Relaxed crystal structures

CeTlPb (P63/mmc), relaxed in PBE:
{"group": "P6_3/mmc", "cell": {"a": 5.442, "c": 7.069}, "sites": [["Ce", "2a", 0, 0, 0], ["Pb", "2c", "1/3", "2/3", 0.25], ["Tl", "2d", "1/3", "2/3", 0.75]]}

LiCeMg (P63/mmc), relaxed in PBE:
{"group": "P6_3/mmc", "cell": {"a": 5.299, "c": 6.087}, "sites": [["Ce", "2a", 0, 0, 0], ["Mg", "2c", "1/3", "2/3", 0.25], ["Li", "2d", "1/3", "2/3", 0.75]]}
